Relaxed point defects in ZrTa5C6 (C2/m)

Each is one defect in a periodic cell, named by the atoms that it adds and removes. Nearby atoms may have rearranged, and its site needn't be the most stable one. Unless it was free, the lattice is the bulk crystal's, which may come from another functional.

Br in place of one C atom (BrC35Ta30Zr6), relaxed in r2SCAN:
72
Lattice="3.6807 0 -10.3844 10.1026 -4.7716 -5.1842 -20.2051 0 10.3685" pbc="T T T"
C 8.315 -4.764 -11.687
Zr 6.447 -4.762 -10.403
Ta 9.187 -3.187 -10.392
C 1.771 -0.066 -9.151
C 10.09 -4.768 -9.066
C 1.824 -3.102 -9.125
C 7.364 -3.146 -9.06
C 4.618 -1.609 -9.08
Ta 2.659 -4.502 -7.924
Ta 8.287 -4.742 -7.791
Ta 5.492 -3.181 -7.788
Ta 2.808 -1.581 -7.8
Ta -0.004 -0.041 -7.758
Ta -0.01 -3.166 -7.746
C 6.457 -4.768 -6.523
C -1.834 -3.157 -6.513
C 3.666 -3.155 -6.509
C 0.915 -1.618 -6.509
Zr -0.922 -4.762 -5.191
Ta -3.653 -3.184 -5.244
Ta 1.851 -3.173 -5.209
Ta -0.933 -1.586 -5.157
Ta 4.565 -1.6 -5.178
Zr 4.689 -4.613 -5.065
Ta -6.446 -1.589 -5.148
C -2.789 -4.767 -3.887
C 2.731 -4.766 -3.87
C -5.487 -3.14 -3.867
C 0.037 -3.148 -3.865
C -8.218 -1.616 -3.856
C -2.655 -1.61 -3.928
C -5.536 -0.003 -3.876
C 5.555 -3.121 -3.821
C 2.775 -1.616 -3.849
Ta -7.507 -3.425 -2.778
Ta -4.316 -1.566 -2.757
Ta -4.609 -4.758 -2.595
Ta 0.914 -4.767 -2.569
Ta -1.815 -3.2 -2.608
Ta 3.65 -3.183 -2.559
Ta -10.061 -1.572 -2.631
Ta 0.95 -1.572 -2.612
Br -6.46 -1.645 -1.361
C -0.885 -4.765 -1.306
C -6.394 -4.733 -1.315
C -9.175 -3.154 -1.313
C -3.702 -3.149 -1.343
C 1.825 -3.142 -1.318
C -11.953 -1.622 -1.317
C -0.921 -1.617 -1.35
C -9.113 -0.007 -1.292
Ta 0.022 -3.17 -0.057
Zr -8.241 -4.765 -0.009
Ta -13.781 -1.587 0.029
Ta -2.76 -1.603 0.034
Zr 0.014 -0.011 -0.037
Ta -5.375 -3.38 0.192
Ta -8.466 -1.576 0.233
C -7.316 -3.146 1.321
C -4.599 -1.623 1.31
C -10.163 -1.608 1.363
Ta -9.201 -3.188 2.615
Ta -11.898 -1.579 2.565
Ta -6.393 -1.582 2.585
C -13.796 -1.614 3.848
C -11.035 -3.152 3.862
C -8.279 -1.617 3.868
Ta -12.854 -3.159 5.097
Zr -12.849 -0.023 5.144
C -14.677 -0.06 6.55
Ta -16.537 -0.015 7.81
C -18.329 -0.006 9.063
